Relaxed crystal structures

SrSi2 (P4332), relaxed in r2SCAN:
{"group": "P4_332", "cell": {"a": 6.544}, "sites": [["Sr", "4a", 0.125, 0.125, 0.125], ["Si", "8c", 0.4218, 0.4218, 0.4218]]}

HfSi2 (P6422), relaxed in r2SCAN:
{"group": "P6_422", "cell": {"a": 4.935, "c": 6.83}, "sites": [["Hf", "3c", 0.5, 0, 0], ["Si", "6i", 0.1585, 0.317, 0]]}
